Relaxed structures from a DFT study of an O vacancy near the interface of amorphous SiO2 on amorphous InGaZnO4

They can include metastable forms and reference structures, such as a clean host or a free molecule. Learned potentials proposed many of the starting structures, and made any amorphous part.

A reaction's end (Ga20H2In20O149Si35Zn20, charge +2), relaxed in r2SCAN:
246
Lattice="11 0 0 0 11 0 0 0 26.3236" pbc="T T T"
Si 9.332 10.067 0.103
O 7.661 9.87 0.223
O 6.787 1.872 0.329
O 1.51 7.599 0.376
O 9.775 0.526 0.486
O 4.679 3.676 0.54
Zn 8.858 2.144 0.594
Zn 0.418 5.858 0.644
Ga 6.329 0.148 0.68
O 2.101 10.471 0.705
O 2.167 2.56 0.76
In 5.306 5.745 0.807
O 9.502 6.151 1.04
O 6.44 7.492 1.135
O 10.054 9.019 1.193
Ga 0.977 9.114 1.463
In 8.393 7.66 1.787
Zn 2.951 3.886 2.027
In 1.914 1.044 2.197
O 9.009 3.212 2.192
O 0.988 4.805 2.289
O 6.221 10.908 2.467
O 4.263 5.332 2.616
Ga 10.636 3.606 2.882
O 2.183 8.188 2.917
O 0.753 10.315 3.003
Zn 5.096 9.462 3.117
O 5.981 2.816 3.162
O 3.529 10.7 3.184
O 0.439 2.027 3.333
H 1.454 7.638 3.253
O 3.137 2.424 3.443
H 10.822 7.15 3.426
Zn 7.832 2.469 3.497
O 8.142 8.542 3.642
Zn 3.638 6.863 3.696
Ga 5.555 4.49 3.756
In 4.978 1.174 3.942
O 7.015 5.585 3.93
Zn 7.49 10.317 4.007
O 5.076 7.966 4.241
Ga 2.177 9.879 4.167
Zn 0.658 5.72 4.255
O 8.55 0.857 4.354
O 10.267 4.395 4.587
In 10.648 0.61 4.656
In 9.906 8.075 4.775
O 2.4 6.096 4.932
Zn 6.8 7.327 4.939
O 5.84 10.548 5.025
Ga 2.586 2.181 5.227
O 1.801 0.496 5.344
O 4.758 4.536 5.421
In 8.328 4.905 5.475
O 7.279 3.085 5.59
O 2.709 8.949 5.646
O 10.736 9.731 5.608
O 4.315 1.855 5.902
O 8.553 6.941 5.861
O 0.191 6.905 6.107
Zn 4.872 9.142 6.052
O 1.866 3.562 6.229
Ga 3.188 4.954 6.314
O 10.225 1.776 6.392
In 8.087 1.333 6.511
Zn 10.875 3.602 6.475
Ga 1.9 7.498 6.514
Ga 5.628 3.438 6.717
O 6.188 7.885 6.954
O 8.231 10.339 7.063
O 9.445 4.753 7.321
In 2.015 10.438 7.268
O 3.055 6.382 7.437
Zn 10.089 9.747 7.501
O 6.168 1.732 7.627
O 6.616 4.862 7.607
Ga 10.033 6.582 7.572
O 4.202 10.105 7.632
Ga 4.503 0.921 7.685
Ga 7.524 8.819 7.838
O 4.011 3.868 7.887
O 2.715 1.276 8.083
O 1.541 8.559 8.104
O 9.228 8.106 8.251
Zn 5.67 6.574 8.397
O 0.303 10.901 8.441
Zn 10.406 1.594 8.492
O 8.531 2.206 8.496
Ga 2.403 3.017 8.484
Ga 7.949 4.017 8.646
O 0.554 3.236 8.736
O 0.395 6.098 8.789
In 2.29 6.965 9.407
Ga 6.729 1.475 9.483
O 4.348 7.633 9.499
O 6.878 9.243 9.521
O 4.957 0.729 9.705
Ga 10.774 4.644 9.71
In 4.761 9.606 9.815
O 6.601 3.312 9.917
Zn 4.818 4.099 9.872
O 8.941 4.925 9.931
Zn 0.887 9.67 10.039
O 3.112 3.018 10.251
O 6.291 6.14 10.402
O 3.495 5.541 10.569
O 2.812 10.131 10.75
O 10.287 10.424 10.848
O 7.635 0.722 10.87
In 8.353 9.668 10.947
In 3.126 1.129 11.056
O 1.361 8.011 11.058
Ga 7.926 5.87 11.229
O 0.541 4.98 11.347
Ga 4.779 6.736 11.327
O 9.761 2.556 11.413
Zn 2.365 4.272 11.548
O 8.949 7.339 11.651
Ga 10.569 0.946 11.889
In 7.733 2.651 11.873
O 1.266 1.657 11.997
O 4.774 8.537 12.012
O 5.679 2.514 12.33
In 0.134 6.932 12.359
Zn 10.552 3.871 12.639
O 7.586 4.658 12.574
In 2.696 8.952 12.749
O 7.581 9.506 12.863
O 3.588 1.121 13.108
O 4.571 5.755 13.064
O 9.903 0.079 13.433
O 2.189 6.892 13.367
Si 5.105 1.557 13.546
O 2.464 4.198 13.47
Ga 5.753 9.219 13.537
O 10.21 5.538 13.644
Zn 8.506 7.909 13.566
O 5.927 0.156 13.66
O 10.402 8.419 13.688
O 1.355 10.194 13.729
Zn 7.898 0.204 13.872
In 5.953 4.254 13.915
Si 3.12 5.658 13.898
In 1.898 2.084 14.037
O 8.207 2.128 14.028
O 10.841 2.71 14.146
Si 10.831 9.911 14.15
O 6.615 7.749 14.371
O 4.067 9.226 14.5
O 5.11 2.564 14.781
Si 9.456 2.586 14.996
Si 9.748 5.499 15.2
O 8.639 6.693 15.405
O 9.082 4.069 15.542
O 3.433 5.686 15.48
O 6.36 5.318 15.555
Si 6.983 6.761 15.623
O 10.385 10.053 15.715
O 2.085 2.08 16.01
O 0.032 5.742 16.128
Si 4.038 9.714 16.074
O 9.722 1.58 16.224
O 5.386 10.588 16.255
O 7.899 10.796 16.399
O 2.741 10.572 16.473
Si 9.506 0.034 16.651
O 4.394 3.762 17.044
Si 3.592 5.14 17.009
O 6.623 7.463 17.026
O 4.181 8.485 17.098
Si 6.515 0.198 17.214
Si 2.464 1.039 17.155
O 6.313 1.795 17.354
O 2.089 4.968 17.609
Si 0.581 5.548 17.627
Si 4.975 2.551 17.914
Si 5.237 7.534 17.871
O 3.794 1.444 18.011
O 4.45 6.134 17.966
O 1.259 0.936 18.229
O 9.894 10.791 18.186
O 0.591 7.028 18.291
O 10.584 4.585 18.474
O 6.497 10.545 18.697
Si 10.9 0.737 19.052
O 10.057 2.103 19.281
O 5.726 8.104 19.317
O 5.41 3.133 19.373
O 2.629 8.145 19.61
Si 10.35 3.612 19.744
Si 1.189 7.405 19.728
Si 5.893 9.63 19.88
O 4.378 10.013 20.335
O 3.162 4.014 20.369
O 0.243 0.057 20.47
O 0.197 8.411 20.518
O 0.684 3.523 20.639
Si 4.745 3.888 20.617
O 1.396 6.047 20.575
O 9.159 4.177 20.721
O 5.272 5.411 20.842
Si 3.357 8.881 20.863
Si 1.817 4.569 21.039
O 6.774 9.78 21.227
Si 0.624 9.755 21.327
O 2.201 9.645 21.701
O 4.077 7.718 21.761
O 5.018 3.055 21.979
Si 5.031 6.448 22.054
Si 8.866 3.997 22.297
O 6.5 6.978 22.443
O 7.604 3.031 22.534
O 1.975 4.639 22.644
O 10.851 9.833 22.73
Si 6.768 10.377 22.748
O 6.102 0.849 22.82
Si 6.149 2.447 22.944
O 8.93 8.034 22.886
O 10.211 3.486 23.039
O 8.542 5.412 23.1
O 8.337 10.593 23.145
O 4.391 5.604 23.323
Si 7.864 6.895 23.255
Si 9.464 9.479 23.419
Si 2.926 5.102 23.836
O 6.053 9.404 23.809
O 5.795 2.895 24.47
Si 10.599 3.484 24.61
O 2.287 6.428 24.556
O 2.969 3.815 24.847
O 0.773 2.403 24.861
O 7.57 6.963 24.871
O 2.863 9.154 24.98
O 9.762 9.43 25.012
O 3.038 1.015 25.141
O 10.909 4.973 25.252
O 9.169 3.191 25.358
Si 2.283 2.459 25.451
Si 2.714 7.619 25.55
In 6.09 8.445 25.568
In 8.716 5.29 25.651
Si 3.217 10.529 25.799
Si 5.99 3.189 26.039
O 4.234 7.253 26.073
O 6.885 4.556 26.295
O 4.786 10.337 26.312

A reaction's end (Ga20H2In20O149Si35Zn20, charge +2), relaxed in r2SCAN:
246
Lattice="11 0 0 0 11 0 0 0 26.3236" pbc="T T T"
O 6.819 4.57 0.004
Si 9.093 9.859 0.196
O 6.731 1.888 0.4
O 1.521 7.531 0.401
O 4.615 3.683 0.546
Zn 8.88 2.014 0.63
Ga 6.252 0.155 0.676
Zn 0.394 5.78 0.662
O 2.158 10.492 0.716
O 9.501 0.281 0.794
O 2.182 2.546 0.771
In 5.173 5.761 0.772
O 9.238 5.778 1.23
O 6.228 7.533 1.178
O 9.486 8.621 1.164
Ga 1.586 8.937 1.646
H 9.036 4.886 1.664
In 8.084 7.394 2.047
O 9.078 3.314 2.146
Zn 2.982 3.903 2.065
In 2.008 1.031 2.228
O 1.002 4.775 2.242
O 6.128 10.742 2.446
O 4.314 5.36 2.653
O 2.998 8.391 2.73
Zn 4.847 9.265 2.748
Ga 10.742 3.523 2.919
O 0.872 10.005 3.013
O 6.029 2.83 3.125
O 0.372 1.847 3.195
O 3.586 10.895 3.261
H 10.906 7.143 3.357
O 3.089 2.523 3.472
Zn 7.893 2.487 3.462
Ga 5.641 4.522 3.733
O 7.129 5.658 3.803
Zn 3.775 6.926 3.815
O 8.134 8.512 3.786
Zn 7.492 10.305 3.867
In 5.099 1.178 3.999
O 8.598 0.852 4.229
Zn 0.742 5.799 4.196
Ga 2.338 9.852 4.17
O 5.221 8.139 4.341
O 10.392 4.379 4.562
In 10.656 0.575 4.693
In 10.011 8.071 4.706
O 2.48 6.079 4.921
Zn 6.891 7.377 5.067
Ga 2.622 2.172 5.242
O 1.797 0.496 5.324
O 6.201 10.853 5.251
O 4.858 4.592 5.409
In 8.428 4.882 5.431
O 7.324 3.116 5.524
O 10.658 9.736 5.644
O 2.735 8.948 5.664
O 4.335 1.87 5.887
O 8.682 6.884 5.854
Zn 5.106 9.297 6.015
O 0.266 6.912 6.077
O 1.911 3.551 6.268
Ga 3.248 4.955 6.304
In 7.971 1.227 6.393
O 10.16 1.781 6.35
Zn 10.917 3.567 6.51
Ga 1.959 7.494 6.525
Ga 5.686 3.494 6.726
O 6.297 7.924 7.002
O 9.492 4.728 7.307
In 2.079 10.435 7.261
O 3.111 6.379 7.438
O 8.285 10.433 7.365
Ga 10.071 6.57 7.516
O 6.185 1.812 7.605
O 6.669 4.896 7.607
Zn 10.142 9.732 7.555
O 4.283 10.133 7.577
Ga 4.553 0.954 7.693
O 4.053 3.878 7.868
Ga 7.6 8.829 7.95
O 2.762 1.278 8.076
O 1.586 8.565 8.109
O 9.294 8.078 8.265
Zn 10.364 1.56 8.431
Ga 2.418 3.025 8.443
Zn 5.708 6.603 8.416
O 0.372 10.925 8.426
O 8.521 2.201 8.466
Ga 7.99 4.018 8.631
O 0.561 3.213 8.716
O 0.441 6.081 8.747
Ga 6.826 1.487 9.442
In 2.314 6.962 9.405
O 4.367 7.651 9.503
O 6.903 9.153 9.626
O 5.031 0.731 9.674
Ga 10.799 4.643 9.682
In 4.802 9.618 9.82
O 6.637 3.319 9.916
Zn 4.85 4.103 9.867
O 8.968 4.943 9.915
Zn 0.925 9.687 10.023
O 3.131 3.031 10.219
O 6.296 6.127 10.408
O 3.514 5.548 10.569
O 2.847 10.151 10.735
O 10.315 10.438 10.822
O 7.66 0.727 10.882
In 3.143 1.149 11.032
In 8.387 9.684 10.991
O 1.381 8.027 11.054
Ga 7.942 5.871 11.218
O 0.553 4.991 11.328
Ga 4.79 6.744 11.331
O 9.765 2.579 11.406
Zn 2.376 4.272 11.531
O 8.961 7.339 11.663
Ga 10.58 0.968 11.857
In 7.734 2.666 11.864
O 1.278 1.678 11.977
O 4.779 8.541 12.021
O 5.68 2.536 12.333
In 0.141 6.941 12.344
Zn 10.565 3.885 12.628
O 7.6 4.671 12.577
In 2.697 8.961 12.74
O 7.593 9.506 12.898
O 3.589 1.135 13.092
O 4.571 5.76 13.072
O 9.908 0.094 13.398
O 2.189 6.897 13.363
Si 5.103 1.568 13.541
O 2.463 4.199 13.457
Ga 5.752 9.226 13.542
O 5.923 0.165 13.641
O 10.23 5.547 13.646
Zn 8.511 7.9 13.578
O 10.41 8.432 13.672
O 1.359 10.214 13.721
Zn 7.896 0.22 13.857
In 5.955 4.258 13.907
Si 3.115 5.659 13.893
In 1.896 2.084 14.025
O 8.204 2.137 14.023
O 10.842 2.718 14.139
Si 10.829 9.929 14.126
O 6.593 7.75 14.38
O 4.054 9.239 14.496
O 5.103 2.569 14.782
Si 9.455 2.595 14.985
Si 9.744 5.505 15.191
O 8.627 6.697 15.388
O 9.079 4.076 15.533
O 3.406 5.682 15.481
O 6.351 5.313 15.558
Si 6.968 6.759 15.622
O 10.364 10.07 15.688
O 2.062 2.069 16.006
O 0.009 5.755 16.145
Si 4.021 9.725 16.067
O 9.713 1.591 16.22
O 5.36 10.615 16.235
O 7.878 10.811 16.39
O 2.716 10.565 16.485
Si 9.489 0.044 16.632
Si 3.563 5.146 17.011
O 6.617 7.45 17.035
O 4.365 3.767 17.061
O 4.182 8.498 17.091
Si 6.491 0.212 17.196
Si 2.438 1.036 17.158
O 6.292 1.808 17.355
O 2.062 4.98 17.624
Si 0.549 5.548 17.642
Si 4.95 2.55 17.918
Si 5.224 7.535 17.866
O 3.77 1.443 18.012
O 4.422 6.145 17.963
O 1.236 0.943 18.243
O 9.877 10.785 18.167
O 0.54 7.02 18.325
O 10.552 4.573 18.485
O 6.455 10.546 18.673
Si 10.87 0.722 19.05
O 10.018 2.085 19.292
O 5.697 8.107 19.318
O 5.386 3.115 19.388
O 2.58 8.164 19.616
Si 10.306 3.596 19.746
Si 1.157 7.395 19.754
Si 5.86 9.64 19.864
O 4.347 10.02 20.337
O 3.117 3.943 20.369
O 0.194 0.024 20.466
Si 4.701 3.865 20.623
O 1.408 6.028 20.578
O 0.164 8.372 20.579
O 0.629 3.511 20.656
O 9.117 4.164 20.736
O 5.186 5.404 20.831
Si 3.315 8.899 20.865
Si 1.786 4.536 21.03
O 6.761 9.814 21.193
Si 0.575 9.743 21.356
O 2.16 9.655 21.716
O 4.033 7.727 21.758
O 4.99 3.065 22.005
Si 4.978 6.452 22.037
Si 8.821 3.991 22.308
O 6.47 6.947 22.399
O 7.568 3.026 22.572
O 1.939 4.592 22.638
Si 6.716 10.364 22.73
O 6.053 0.842 22.84
O 10.8 9.842 22.759
O 8.894 8.04 22.937
Si 6.108 2.436 22.971
O 10.158 3.501 23.083
O 8.49 5.411 23.131
O 8.272 10.579 23.174
O 4.336 5.623 23.32
Si 7.805 6.915 23.251
Si 9.422 9.497 23.482
O 5.954 9.341 23.704
Si 2.875 5.105 23.817
O 5.767 2.884 24.506
O 2.175 6.43 24.499
Si 10.536 3.477 24.652
O 0.73 2.44 24.918
O 2.919 3.849 24.866
O 7.484 6.953 24.871
O 2.759 9.162 24.958
O 2.973 1.032 25.082
O 9.722 9.478 25.067
O 10.773 5.005 25.288
O 9.132 3.13 25.419
Si 2.259 2.476 25.469
In 8.592 5.25 25.53
Si 2.653 7.61 25.478
In 6.004 8.475 25.522
Si 3.17 10.551 25.74
O 4.182 7.237 25.937
Si 5.943 3.186 26.079
O 4.724 10.35 26.244
O 7.423 9.906 26.308

A reaction's end (Ga20H2In20O149Si35Zn20, charge +2), relaxed in r2SCAN:
246
Lattice="11 0 0 0 11 0 0 0 26.3236" pbc="T T T"
Si 9.399 10.087 0.118
O 6.801 1.865 0.32
O 7.721 9.857 0.28
O 1.561 7.577 0.371
O 9.816 0.554 0.494
O 4.697 3.672 0.544
Zn 8.861 2.146 0.585
Zn 0.441 5.904 0.65
Ga 6.355 0.138 0.68
O 2.124 10.465 0.73
O 2.154 2.588 0.769
In 5.307 5.743 0.814
O 9.515 6.189 1.082
O 6.431 7.505 1.128
O 10.123 9.028 1.188
Ga 1.053 9.069 1.544
In 8.39 7.758 1.716
Zn 2.904 3.915 2.037
In 1.893 1.069 2.208
O 8.972 3.225 2.181
O 0.966 4.849 2.322
O 6.193 10.906 2.463
O 4.193 5.373 2.598
Ga 10.593 3.649 2.858
O 1.995 8.237 2.985
O 0.706 10.433 3.014
Zn 5.022 9.471 3.071
O 5.947 2.823 3.174
H 10.585 7.066 3.171
O 3.498 10.734 3.2
H 0.258 7.445 3.253
O 0.45 2.121 3.358
O 3.134 2.465 3.449
Zn 7.8 2.477 3.494
Zn 3.416 6.983 3.521
O 8.188 8.589 3.608
Ga 5.47 4.504 3.731
In 4.942 1.179 3.946
O 6.96 5.563 3.889
Zn 7.445 10.343 3.976
Ga 2.127 9.813 4.113
O 4.983 7.959 4.168
O 8.551 0.859 4.339
Zn 0.772 5.562 4.367
In 10.666 0.651 4.629
O 10.22 4.446 4.561
Zn 6.662 7.289 4.862
O 2.436 6.138 4.974
In 9.689 8.27 5.033
O 5.824 10.563 5.036
Ga 2.565 2.217 5.222
O 1.797 0.542 5.351
O 4.753 4.548 5.427
In 8.277 4.912 5.442
O 7.275 3.07 5.592
O 2.714 8.993 5.654
O 10.813 9.793 5.671
O 8.382 6.948 5.832
O 4.304 1.892 5.915
O 0.122 6.943 5.992
Zn 4.817 9.157 6.023
O 1.838 3.623 6.194
Ga 3.209 4.985 6.342
O 10.211 1.779 6.394
Ga 1.881 7.519 6.45
In 8.082 1.306 6.495
Zn 10.848 3.596 6.466
Ga 5.62 3.419 6.69
O 6.116 7.903 6.949
O 8.271 10.271 6.961
In 1.988 10.461 7.233
O 9.43 4.771 7.277
O 3.029 6.427 7.441
O 6.165 1.71 7.625
O 6.595 4.855 7.592
Ga 10.066 6.553 7.562
Zn 10.118 9.762 7.597
O 4.178 10.121 7.641
Ga 4.48 0.933 7.677
Ga 7.5 8.802 7.791
O 3.989 3.891 7.89
O 1.461 8.566 8.046
O 2.699 1.296 8.092
O 9.222 8.08 8.173
Zn 5.634 6.584 8.375
Zn 10.395 1.617 8.495
O 8.518 2.211 8.482
Ga 2.395 3.034 8.501
O 0.319 10.94 8.486
Ga 7.929 4.021 8.627
O 0.544 3.249 8.736
O 0.408 6.078 8.757
In 2.274 7.013 9.381
Ga 6.709 1.489 9.481
O 4.335 7.662 9.501
O 6.893 9.283 9.476
O 4.941 0.749 9.716
Ga 10.765 4.647 9.713
In 4.76 9.63 9.793
O 6.591 3.327 9.909
Zn 4.811 4.13 9.865
O 8.931 4.947 9.897
Zn 0.894 9.723 10.075
O 3.109 3.042 10.261
O 6.273 6.153 10.381
O 3.477 5.573 10.553
O 2.809 10.147 10.762
O 7.624 0.742 10.865
In 8.332 9.692 10.946
O 10.268 10.444 10.858
O 1.344 8.032 11.04
In 3.124 1.149 11.056
Ga 7.913 5.886 11.204
O 0.527 5.006 11.342
Ga 4.764 6.76 11.313
O 9.756 2.583 11.405
Zn 2.36 4.309 11.543
O 8.934 7.357 11.633
Ga 10.558 0.971 11.893
In 7.726 2.667 11.868
O 1.26 1.67 11.994
O 4.779 8.559 12.008
O 5.675 2.534 12.327
In 0.129 6.957 12.353
Zn 10.54 3.898 12.64
O 7.584 4.678 12.556
In 2.702 8.974 12.749
O 7.578 9.529 12.865
O 3.584 1.142 13.109
O 4.564 5.774 13.052
O 9.898 0.104 13.438
O 2.187 6.917 13.358
Si 5.101 1.578 13.545
O 2.454 4.224 13.465
Ga 5.752 9.238 13.535
O 10.208 5.564 13.644
Zn 8.498 7.921 13.553
O 5.924 0.177 13.66
O 10.389 8.441 13.676
O 1.35 10.207 13.72
Zn 7.893 0.224 13.888
In 5.95 4.276 13.904
Si 3.118 5.681 13.892
In 1.895 2.111 14.032
O 8.205 2.152 14.025
O 10.837 2.731 14.138
Si 10.826 9.929 14.145
O 6.614 7.761 14.359
O 4.069 9.243 14.5
O 5.108 2.588 14.777
Si 9.454 2.607 14.993
Si 9.749 5.522 15.201
O 8.639 6.715 15.404
O 9.086 4.09 15.54
O 6.364 5.333 15.545
O 3.437 5.708 15.472
Si 6.983 6.778 15.616
O 10.389 10.068 15.712
O 2.089 2.104 16.004
O 0.034 5.764 16.129
Si 4.042 9.733 16.074
O 9.726 1.597 16.218
O 5.394 10.6 16.253
O 7.904 10.814 16.392
O 2.746 10.598 16.465
Si 9.513 0.052 16.648
O 4.404 3.782 17.035
Si 3.597 5.158 17.002
O 6.62 7.484 17.014
Si 2.469 1.064 17.149
O 4.178 8.506 17.102
Si 6.521 0.213 17.212
O 6.318 1.81 17.346
O 2.095 4.98 17.599
Si 0.587 5.561 17.627
Si 4.984 2.572 17.908
Si 5.238 7.553 17.867
O 3.799 1.469 18.005
O 4.454 6.152 17.959
O 1.263 0.957 18.22
O 9.901 10.807 18.182
O 0.603 7.037 18.297
O 10.594 4.592 18.47
O 6.507 10.562 18.695
Si 10.909 0.75 19.05
O 10.063 2.113 19.284
O 5.739 8.118 19.311
O 5.427 3.157 19.363
O 2.646 8.14 19.619
Si 10.367 3.621 19.743
Si 1.201 7.41 19.737
Si 5.906 9.643 19.879
O 4.391 10.021 20.332
O 3.191 4.053 20.363
O 0.262 0.066 20.462
O 0.212 8.423 20.518
O 0.714 3.522 20.621
Si 4.772 3.913 20.613
O 1.394 6.053 20.588
O 9.188 4.193 20.726
O 5.315 5.431 20.842
Si 3.375 8.886 20.866
Si 1.835 4.574 21.037
O 6.788 9.789 21.225
Si 0.642 9.768 21.326
O 2.219 9.653 21.7
O 4.102 7.728 21.765
O 5.043 3.072 21.969
Si 5.057 6.457 22.061
Si 8.889 4.018 22.302
O 7.627 3.051 22.536
O 6.514 6.995 22.48
O 1.991 4.621 22.642
O 10.873 9.851 22.728
Si 6.795 10.398 22.742
O 6.125 0.867 22.803
Si 6.171 2.464 22.939
O 8.947 8.057 22.896
O 10.235 3.509 23.046
O 8.567 5.433 23.098
O 8.365 10.619 23.129
O 4.407 5.598 23.311
Si 7.891 6.91 23.273
Si 9.486 9.503 23.42
Si 2.941 5.105 23.829
O 6.092 9.434 23.819
O 5.812 2.902 24.467
O 2.299 6.446 24.513
Si 10.616 3.502 24.619
O 0.789 2.42 24.861
O 2.982 3.831 24.857
O 7.609 6.978 24.892
O 2.885 9.163 24.984
O 9.787 9.464 25.01
O 3.054 1.026 25.174
O 10.92 4.988 25.277
O 9.183 3.207 25.361
Si 2.295 2.473 25.463
Si 2.733 7.618 25.529
In 6.084 8.441 25.555
In 8.735 5.301 25.696
Si 3.228 10.531 25.823
Si 6.004 3.191 26.039
O 4.259 7.235 26.029
O 6.896 4.562 26.297
O 4.81 10.327 26.314

A reaction's end (Ga20H2In20O149Si35Zn20, charge +2), relaxed in r2SCAN:
246
Lattice="11 0 0 0 11 0 0 0 26.3236" pbc="T T T"
O 6.814 4.618 0.046
Si 9.059 10.014 0.079
O 6.687 1.925 0.411
O 1.591 7.529 0.4
O 4.592 3.737 0.526
O 9.562 0.422 0.565
Zn 8.822 2.128 0.617
Ga 6.204 0.197 0.692
O 2.18 2.575 0.742
Zn 0.318 5.826 0.691
O 2.165 10.511 0.712
In 5.167 5.805 0.776
O 9.392 6.105 1.065
O 6.219 7.618 1.278
O 9.471 8.927 1.292
Ga 1.769 8.909 1.635
Zn 2.951 3.947 2.047
H 9.878 9.414 2.023
In 2.026 1.091 2.201
O 9.029 3.223 2.197
O 0.989 4.752 2.247
In 8.058 7.124 2.185
O 6.134 10.689 2.447
Zn 5.098 9.001 2.603
O 4.336 5.364 2.658
O 3.192 8.38 2.683
Ga 10.693 3.498 2.874
O 0.87 9.778 3.014
O 6.01 2.766 3.147
O 0.341 1.791 3.158
O 3.528 10.948 3.205
H 10.881 7.07 3.36
Zn 7.878 2.416 3.489
O 3.049 2.591 3.474
Ga 5.645 4.474 3.711
O 7.156 5.624 3.745
O 8.211 8.481 3.743
Zn 3.811 6.91 3.859
Zn 7.48 10.237 3.911
In 5.089 1.097 3.994
Zn 0.772 5.737 4.143
Ga 2.383 9.848 4.136
O 8.598 0.781 4.274
O 5.301 8.075 4.369
O 10.421 4.326 4.562
In 10.67 0.585 4.732
In 10.071 8.045 4.722
O 2.486 6.065 4.921
Zn 6.93 7.355 5.137
Ga 2.631 2.17 5.228
O 1.804 0.483 5.313
O 6.186 10.797 5.264
O 4.888 4.59 5.401
In 8.482 4.841 5.394
O 7.344 3.104 5.527
O 2.776 8.927 5.627
O 10.671 9.73 5.661
O 8.698 6.845 5.828
O 4.34 1.843 5.87
Zn 5.091 9.256 6.024
O 0.282 6.884 6.088
O 1.931 3.538 6.291
Ga 3.273 4.94 6.306
In 7.987 1.215 6.419
O 10.169 1.777 6.378
Zn 10.939 3.56 6.527
Ga 1.981 7.477 6.503
Ga 5.71 3.49 6.723
O 6.31 7.915 7.04
In 2.084 10.422 7.248
O 9.501 4.714 7.306
O 3.142 6.375 7.429
O 8.298 10.423 7.394
Ga 10.091 6.545 7.527
O 6.191 1.801 7.598
O 6.675 4.889 7.617
Zn 10.155 9.709 7.569
O 4.281 10.118 7.582
Ga 4.556 0.942 7.68
O 4.071 3.863 7.86
Ga 7.608 8.824 7.984
O 2.767 1.266 8.068
O 1.597 8.549 8.075
O 9.3 8.053 8.256
Ga 2.425 3.014 8.429
Zn 5.712 6.59 8.432
O 0.385 10.908 8.436
Zn 10.371 1.544 8.458
O 8.525 2.192 8.479
Ga 7.999 4.015 8.634
O 0.565 3.198 8.725
O 0.459 6.059 8.753
Ga 6.824 1.486 9.448
In 2.321 6.964 9.396
O 4.367 7.653 9.512
O 5.033 0.729 9.669
Ga 10.807 4.627 9.695
O 6.909 9.152 9.655
In 4.805 9.619 9.829
O 6.64 3.317 9.919
Zn 4.853 4.099 9.864
O 8.976 4.945 9.916
Zn 0.929 9.702 10.042
O 3.132 3.03 10.21
O 6.298 6.127 10.413
O 3.518 5.545 10.565
O 2.849 10.154 10.745
O 10.313 10.455 10.828
O 7.654 0.731 10.893
In 3.143 1.154 11.036
O 1.379 8.031 11.044
In 8.388 9.699 11.019
Ga 7.946 5.871 11.221
O 0.559 4.99 11.336
Ga 4.79 6.744 11.335
O 9.765 2.585 11.41
Zn 2.383 4.271 11.531
O 8.961 7.341 11.669
Ga 10.581 0.979 11.873
In 7.733 2.665 11.872
O 1.28 1.687 11.983
O 4.78 8.543 12.027
O 5.675 2.538 12.335
In 0.141 6.945 12.341
Zn 10.566 3.889 12.635
O 7.598 4.671 12.579
In 2.699 8.964 12.745
O 7.597 9.507 12.924
O 3.585 1.136 13.096
O 4.569 5.762 13.074
O 9.905 0.096 13.405
O 2.188 6.899 13.359
Si 5.099 1.569 13.543
O 2.464 4.201 13.459
O 5.92 0.167 13.642
O 10.224 5.552 13.643
Zn 8.512 7.894 13.588
Ga 5.751 9.226 13.551
O 10.412 8.434 13.673
O 1.357 10.217 13.722
Zn 7.891 0.22 13.892
In 5.953 4.26 13.911
Si 3.114 5.662 13.895
In 1.899 2.09 14.035
O 8.202 2.138 14.03
O 10.84 2.718 14.141
Si 10.829 9.931 14.131
O 6.585 7.745 14.387
O 4.05 9.239 14.5
O 5.097 2.571 14.783
Si 9.455 2.597 14.99
Si 9.743 5.508 15.19
O 8.625 6.699 15.389
O 9.079 4.079 15.535
O 3.405 5.688 15.482
O 6.352 5.309 15.565
Si 6.966 6.757 15.628
O 10.362 10.07 15.693
O 2.04 2.061 16.018
O 0.013 5.756 16.135
Si 4.018 9.726 16.071
O 9.713 1.593 16.224
O 5.357 10.618 16.23
O 7.876 10.818 16.383
O 2.711 10.562 16.492
Si 9.488 0.046 16.637
Si 3.56 5.152 17.015
O 6.621 7.448 17.042
O 4.356 3.77 17.062
O 4.187 8.501 17.095
Si 6.487 0.217 17.192
Si 2.428 1.03 17.169
O 6.286 1.812 17.347
O 2.057 4.989 17.624
Si 0.543 5.554 17.637
Si 4.944 2.551 17.916
Si 5.227 7.538 17.872
O 3.766 1.442 18.011
O 4.421 6.149 17.966
O 9.868 10.787 18.173
O 1.234 0.927 18.265
O 0.528 7.031 18.309
O 10.542 4.578 18.472
O 6.451 10.551 18.668
Si 10.859 0.723 19.064
O 10.009 2.09 19.29
O 5.699 8.116 19.323
O 5.386 3.109 19.386
O 2.567 8.185 19.6
Si 10.296 3.605 19.739
Si 1.151 7.403 19.736
Si 5.856 9.651 19.865
O 4.342 10.025 20.338
O 3.117 3.934 20.367
O 0.161 0.022 20.485
O 1.417 6.03 20.543
O 0.629 3.515 20.633
Si 4.702 3.861 20.62
O 0.156 8.37 20.573
O 9.117 4.182 20.73
O 5.183 5.403 20.811
Si 3.305 8.903 20.857
Si 1.783 4.54 21.011
O 6.76 9.848 21.191
Si 0.562 9.735 21.36
O 4.015 7.722 21.74
O 2.15 9.658 21.711
O 4.994 3.064 22.002
Si 4.965 6.448 22.019
Si 8.821 3.997 22.306
O 6.45 6.95 22.389
O 7.577 3.012 22.538
O 1.918 4.615 22.618
Si 6.709 10.378 22.734
O 10.792 9.801 22.774
O 6.065 0.858 22.877
O 8.87 7.998 22.905
Si 6.12 2.457 22.975
O 10.165 3.505 23.06
O 8.463 5.395 23.14
O 8.271 10.547 23.196
O 4.331 5.61 23.294
Si 7.774 6.882 23.257
Si 9.401 9.435 23.459
O 5.926 9.354 23.688
Si 2.866 5.107 23.794
O 5.793 2.943 24.502
O 2.203 6.449 24.475
Si 10.53 3.503 24.634
O 2.909 3.843 24.827
O 0.703 2.431 24.9
O 7.441 6.961 24.872
O 2.768 9.178 24.945
O 2.96 1.043 25.063
O 9.662 9.34 25.068
O 10.828 5.001 25.267
Si 2.232 2.486 25.439
O 9.103 3.193 25.383
Si 2.683 7.621 25.454
In 6.023 8.502 25.505
In 8.639 5.304 25.638
Si 3.167 10.571 25.726
O 4.226 7.27 25.911
Si 5.932 3.241 26.079
O 4.723 10.368 26.228
O 7.41 9.988 26.274
